Relaxed crystal structures

Na3ScF6 (P21/c), relaxed in PBE:
{"group": "P2_1/c", "cell": {"a": 5.665, "b": 5.879, "c": 9.951, "beta": 123.91}, "sites": [["Na", "2a", 0, 0, 0], ["Na", "4e", 0.2237, 0.0522, 0.7381], ["Sc", "2d", 0.5, 0, 0.5], ["F", "4e", 0.1534, 0.1775, 0.4495], ["F", "4e", 0.2502, 0.7163, 0.4194], ["F", "4e", 0.3954, 0.0706, 0.2722]]}
